Relaxed point defects in Sr3W2O9 (C2/c)

Each is one defect in a periodic cell, named by the atoms that it adds and removes. Nearby atoms may have rearranged, and its site needn't be the most stable one. Unless it was free, the lattice is the bulk crystal's, which may come from another functional.

One interstitial Mn atom (MnO54Sr18W12, charge +3, atomic moments summing to 2 μB), relaxed in r2SCAN:
85
Lattice="9.6663 0 0.0323 4.8331 8.3768 0.0162 -3.1776 0 13.4064" pbc="T T T"
Sr 5.592 1.331 0.879
Sr 10.496 4.205 0.874
Sr 5.617 7.03 0.886
O 8.199 2.954 1.092
O 3.312 0.076 1.189
O 0.811 1.253 1.22
O 5.721 3.909 1.161
O 7.78 5.567 1.246
O 3.378 5.689 1.222
O 7.876 0.059 1.301
O 3.036 2.841 1.252
O 10.498 6.803 1.251
W 2.395 1.377 2.092
W 12.082 6.957 2.142
W 7.239 4.069 2.432
O 6.613 2.493 3.249
O 11.331 5.232 3.249
O 6.482 8.058 3.246
O 4.086 1.38 3.328
Sr 8.846 6.98 3.339
Sr 8.925 1.299 3.437
Sr 3.963 4.14 3.365
O 8.841 4.19 3.385
O 3.98 7.003 3.44
O 1.575 2.476 3.53
O 6.298 5.258 3.503
O 11.146 8.07 3.535
W 5.6 1.277 4.668
W 10.539 4.172 4.694
W 5.631 6.992 4.676
O 5.028 2.834 5.408
O 0.211 0.079 5.521
O 7.214 1.177 5.504
O 9.508 2.914 5.53
O 9.873 5.65 5.477
O 7.239 6.743 5.482
O 4.641 0.102 5.622
O 2.425 4.024 5.559
O 4.712 5.688 5.569
Sr 2.433 1.435 5.884
Sr 12.122 6.968 5.909
Sr 7.229 4.182 5.954
Sr -0.821 1.425 7.534
Sr 4.074 4.215 7.498
Sr 8.869 6.958 7.57
O 6.657 8.299 7.829
O 6.588 2.71 7.88
O 8.876 4.374 7.898
O 1.789 5.483 7.911
O 4.089 7.219 7.949
O 11.089 8.314 7.924
O 4.064 1.658 7.977
O 1.423 2.742 7.961
O 6.273 5.56 8.035
W 5.676 1.401 8.773
W 0.768 4.221 8.752
W 5.704 7.117 8.78
O 0.177 0.296 9.941
O 9.753 5.899 9.938
O 7.353 1.38 9.986
O 5.034 3.119 9.974
O 2.495 4.19 10.029
Sr 2.384 7.091 10.017
Sr 2.459 1.413 10.109
Sr 7.348 4.255 10.077
O 7.252 7.004 10.095
O 4.836 0.333 10.205
O -0.013 3.154 10.2
O 4.709 5.892 10.203
W 4.074 4.317 11.017
W -0.78 1.436 11.308
W 8.908 7.013 11.358
O 0.8 1.593 12.206
O 7.917 2.705 12.218
O 3.51 2.828 12.203
O 8.259 5.554 12.199
O 10.487 7.147 12.238
O 3.416 8.34 12.153
O 5.575 4.488 12.302
O 3.093 5.435 12.344
O 7.984 8.316 12.252
Sr 5.681 1.363 12.564
Sr 0.801 4.189 12.576
Sr 5.707 7.066 12.567
Mn 4.056 4.199 13.428

One interstitial Mn atom (MnO54Sr18W12, charge +1, atomic moments summing to 3.8 μB), loosely relaxed in r2SCAN:
85
Lattice="9.6663 0 0.0323 4.8331 8.3768 0.0162 -3.1776 0 13.4064" pbc="T T T"
Sr 5.647 1.325 0.917
Sr 10.469 4.155 0.909
Sr 5.642 6.994 0.91
O 3.388 0.111 1.216
O 0.841 1.178 1.217
O 3.031 2.85 1.226
O 8.181 2.945 1.184
O 5.712 3.895 1.207
O 3.417 5.678 1.24
O 10.532 6.731 1.239
O 7.884 0.043 1.26
O 7.861 5.681 1.319
W 2.427 1.375 2.105
W 12.097 6.934 2.144
W 7.255 4.173 2.415
Sr 8.889 1.34 3.396
O 3.994 1.521 3.399
O 6.627 2.598 3.4
O 1.461 2.68 3.375
Sr 3.993 4.129 3.382
O 8.911 4.337 3.42
O 11.472 5.481 3.431
Sr 8.872 6.984 3.388
O 4.053 7.143 3.395
O 6.576 8.223 3.368
O 11.108 8.256 3.391
O 6.263 5.396 3.47
W 5.655 1.329 4.663
W 10.499 4.152 4.689
W 5.615 7.001 4.682
O 0.21 0.087 5.55
O 7.231 1.096 5.548
O 5.061 2.842 5.494
O 2.412 3.923 5.536
O 9.863 5.625 5.543
O 7.215 6.726 5.517
O 4.665 0.083 5.554
O 9.508 2.897 5.567
O 4.65 5.72 5.555
Sr 2.453 1.38 5.836
Sr 7.255 4.17 5.942
Sr 12.073 6.941 5.889
Sr -0.807 1.37 7.544
Sr 4.042 4.18 7.497
Sr 8.885 6.957 7.562
O 6.654 8.242 7.847
O 4.075 1.592 7.938
O 6.646 2.626 7.856
O 1.405 2.7 7.943
O 8.868 4.361 7.922
O 1.766 5.451 7.872
O 4.086 7.175 7.95
O 6.255 5.502 8.009
O 11.086 8.265 7.959
W 5.676 1.385 8.777
W 0.779 4.188 8.753
W 5.696 7.044 8.793
O 0.174 0.279 9.929
O 5.065 3.089 9.872
O 9.775 5.876 9.945
O 7.34 1.325 10.027
O 2.496 4.153 9.957
Sr 2.408 7.031 10.032
Sr 2.454 1.382 10.088
Sr 7.338 4.211 10.104
O 7.255 6.937 10.093
O 4.803 0.3 10.206
O -0.014 3.115 10.204
O 4.723 5.873 10.2
W 4.076 4.234 11.022
W -0.763 1.384 11.317
W 8.92 6.986 11.359
O 3.5 2.68 12.027
O 0.812 1.559 12.215
O 7.933 2.654 12.234
O 5.636 4.407 12.222
O 8.305 5.508 12.21
O 10.496 7.15 12.241
O 3.462 8.281 12.173
O 3.061 5.397 12.274
O 7.953 8.246 12.262
Sr 5.687 1.347 12.575
Sr 0.802 4.143 12.588
Sr 5.715 6.98 12.607
Mn 4.024 4.157 13.389

One interstitial Mn atom (MnO54Sr18W12, charge +5, atomic moments summing to 3.8 μB), relaxed in r2SCAN:
85
Lattice="9.6663 0 0.0323 4.8331 8.3768 0.0162 -3.1776 0 13.4064" pbc="T T T"
Sr 5.599 1.31 0.87
Sr 10.501 4.19 0.858
Sr 5.648 7.027 0.855
O 8.171 2.965 1.076
O 3.291 0.031 1.18
O 0.821 1.282 1.219
O 3.087 2.812 1.236
O 5.793 3.9 1.172
O 3.395 5.67 1.208
O 10.512 6.821 1.25
O 7.915 0.038 1.31
O 7.791 5.482 1.262
W 2.41 1.37 2.071
W 12.104 6.936 2.126
W 7.26 4.022 2.533
O 6.643 2.444 3.247
O 11.33 5.192 3.217
O 6.454 8.013 3.221
O 4.152 1.299 3.281
Sr 8.854 6.965 3.33
Sr 8.967 1.261 3.445
Sr 3.962 4.131 3.354
O 8.879 4.129 3.377
O 3.986 6.957 3.443
O 1.667 2.43 3.549
O 6.329 5.216 3.541
O 11.188 8.03 3.554
W 5.605 1.236 4.676
W 10.573 4.17 4.697
W 5.648 6.99 4.69
O 5.015 2.801 5.372
O 0.213 0.068 5.523
O 7.225 1.16 5.496
O 9.55 2.891 5.506
O 9.874 5.634 5.46
O 7.258 6.747 5.476
O 4.649 0.072 5.625
O 2.453 4.045 5.559
O 4.741 5.668 5.567
Sr 2.443 1.438 5.894
Sr 12.133 6.947 5.935
Sr 7.237 4.176 5.979
Sr -0.816 1.423 7.5
Sr 4.083 4.205 7.453
Sr 8.878 6.938 7.545
O 6.671 8.303 7.81
O 6.578 2.704 7.853
O 8.86 4.33 7.876
O 1.759 5.489 7.918
O 4.094 7.206 7.937
O 11.106 8.31 7.911
O 4.059 1.636 7.96
O 1.437 2.74 7.965
O 6.303 5.574 8.06
W 5.674 1.391 8.743
W 0.745 4.204 8.73
W 5.716 7.138 8.759
O 0.123 0.361 9.868
O 5.002 3.169 9.885
O 9.653 5.951 9.883
O 7.325 1.429 9.991
O 2.455 4.251 10.03
Sr 2.351 7.115 9.984
Sr 2.463 1.408 10.101
Sr 7.364 4.248 10.084
O 4.862 0.364 10.209
O 0.003 3.195 10.221
O 4.681 5.945 10.197
O 7.165 7.078 10.153
W 4.063 4.357 10.892
W -0.78 1.436 11.303
W 8.912 7.01 11.36
O 3.405 8.337 12.12
O 0.809 1.55 12.183
O 7.933 2.709 12.22
O 3.526 2.895 12.157
O 8.233 5.568 12.198
O 10.501 7.099 12.212
O 5.529 4.472 12.257
O 3.144 5.408 12.349
O 8.032 8.348 12.254
Sr 5.676 1.353 12.566
Sr 0.815 4.183 12.573
Sr 5.727 7.063 12.558
Mn 4.071 4.187 13.415

One interstitial Mn atom (MnO54Sr18W12, charge +2, atomic moments summing to 2.9 μB), loosely relaxed in r2SCAN:
85
Lattice="9.6663 0 0.0323 4.8331 8.3768 0.0162 -3.1776 0 13.4064" pbc="T T T"
Sr 5.599 1.351 0.891
Sr 10.486 4.201 0.886
Sr 5.611 7.028 0.886
O 8.201 2.947 1.123
O 3.328 0.08 1.184
O 0.814 1.231 1.22
O 5.716 3.932 1.151
O 3.372 5.689 1.203
O 10.494 6.792 1.247
O 7.865 0.058 1.3
O 3.034 2.84 1.256
O 7.793 5.583 1.268
W 2.4 1.368 2.097
W 12.076 6.949 2.142
W 7.261 4.067 2.427
O 6.499 8.046 3.243
O 4.061 1.371 3.345
O 6.591 2.461 3.258
O 11.373 5.256 3.267
Sr 8.855 6.968 3.348
Sr 8.905 1.315 3.425
Sr 3.976 4.132 3.362
O 8.904 4.204 3.395
O 4.009 7.001 3.41
O 1.562 2.469 3.522
O 6.306 5.232 3.541
O 11.154 8.061 3.536
W 5.624 1.298 4.659
W 10.517 4.169 4.686
W 5.629 6.983 4.67
O 5.038 2.839 5.422
O 0.209 0.081 5.5
O 7.221 1.161 5.527
O 2.426 4.002 5.539
O 9.88 5.65 5.497
O 7.237 6.753 5.491
O 4.654 0.105 5.609
O 9.517 2.912 5.563
O 4.695 5.699 5.577
Sr 2.429 1.424 5.871
Sr 7.243 4.189 5.949
Sr 12.109 6.969 5.9
Sr -0.823 1.42 7.537
Sr 4.056 4.214 7.5
Sr 8.879 6.971 7.57
O 6.649 8.29 7.832
O 1.401 2.733 7.943
O 6.596 2.705 7.873
O 8.87 4.387 7.918
O 1.776 5.486 7.888
O 4.083 7.224 7.941
O 11.088 8.315 7.947
O 4.062 1.647 7.967
O 6.266 5.555 8.025
W 5.672 1.415 8.78
W 0.782 4.22 8.756
W 5.69 7.103 8.787
O 0.179 0.298 9.943
O 9.767 5.911 9.946
O 7.355 1.382 9.997
O 5.044 3.117 9.957
O 2.479 4.167 9.985
Sr 2.399 7.081 10.028
Sr 2.447 1.421 10.106
Sr 7.341 4.264 10.081
O 7.268 7.007 10.082
O 4.823 0.344 10.212
O -0.025 3.153 10.205
O 4.728 5.899 10.198
W 4.055 4.312 11.027
W -0.783 1.436 11.309
W 8.907 7.023 11.356
O 0.799 1.597 12.209
O 7.918 2.703 12.232
O 3.489 2.816 12.163
O 8.264 5.555 12.195
O 10.483 7.173 12.241
O 3.425 8.336 12.156
O 5.58 4.477 12.304
O 3.067 5.453 12.297
O 7.969 8.314 12.256
Sr 5.668 1.378 12.577
Sr 0.801 4.184 12.579
Sr 5.708 7.06 12.564
Mn 4.045 4.232 13.418

One interstitial Mn atom (MnO54Sr18W12, charge +4, atomic moments summing to 2.9 μB), relaxed in r2SCAN:
85
Lattice="9.6663 0 0.0323 4.8331 8.3768 0.0162 -3.1776 0 13.4064" pbc="T T T"
Sr 5.579 1.317 0.885
Sr 10.507 4.204 0.872
Sr 5.618 7.038 0.883
O 8.174 2.996 1.103
O 3.288 0.055 1.188
O 0.807 1.277 1.223
O 3.061 2.829 1.249
O 5.776 3.902 1.172
O 3.375 5.682 1.23
O 7.883 0.057 1.308
O 7.755 5.511 1.267
O 10.496 6.808 1.255
W 2.395 1.376 2.089
W 12.082 6.956 2.144
W 7.238 4.05 2.546
O 11.317 5.221 3.247
O 6.464 8.054 3.244
O 4.097 1.357 3.321
O 6.626 2.471 3.258
Sr 8.847 6.994 3.344
Sr 8.945 1.273 3.45
Sr 3.938 4.133 3.368
O 8.838 4.19 3.412
O 1.593 2.477 3.534
O 6.28 5.244 3.526
O 3.976 6.996 3.451
O 11.146 8.065 3.542
W 5.589 1.248 4.683
W 10.557 4.175 4.711
W 5.622 7.005 4.688
O 5.023 2.824 5.392
O 0.208 0.087 5.536
O 7.207 1.171 5.506
O 9.512 2.914 5.522
O 9.879 5.649 5.484
O 7.238 6.739 5.471
O 4.63 0.088 5.638
O 2.439 4.031 5.569
O 4.718 5.688 5.573
Sr 2.435 1.44 5.883
Sr 12.126 6.965 5.919
Sr 7.22 4.187 5.993
Sr -0.823 1.43 7.528
Sr 4.083 4.207 7.458
Sr 8.866 6.953 7.569
O 6.668 8.31 7.81
O 6.583 2.707 7.876
O 8.865 4.365 7.883
O 1.79 5.481 7.922
O 4.096 7.226 7.945
O 11.092 8.304 7.91
O 4.066 1.656 7.985
O 1.422 2.744 7.959
O 6.276 5.569 8.053
W 0.751 4.219 8.737
W 5.684 1.386 8.761
W 5.714 7.146 8.765
O 0.175 0.305 9.928
O 5.044 3.137 9.941
O 9.731 5.9 9.929
O 7.353 1.389 9.979
O 2.488 4.193 10.016
Sr 2.362 7.117 10.005
Sr 2.458 1.4 10.106
Sr 7.372 4.262 10.073
O 7.238 7.029 10.106
O 4.854 0.339 10.209
O -0.005 3.164 10.2
O 4.692 5.915 10.193
W 4.075 4.337 10.904
W -0.781 1.438 11.305
W 8.907 7.015 11.359
O 3.412 8.341 12.144
O 0.803 1.589 12.199
O 7.921 2.712 12.213
O 3.542 2.884 12.184
O 8.236 5.565 12.2
O 10.493 7.12 12.233
O 5.524 4.494 12.287
O 3.124 5.396 12.338
O 8.009 8.336 12.256
Sr 5.68 1.355 12.57
Sr 0.792 4.192 12.576
Sr 5.719 7.08 12.561
Mn 4.058 4.199 13.429
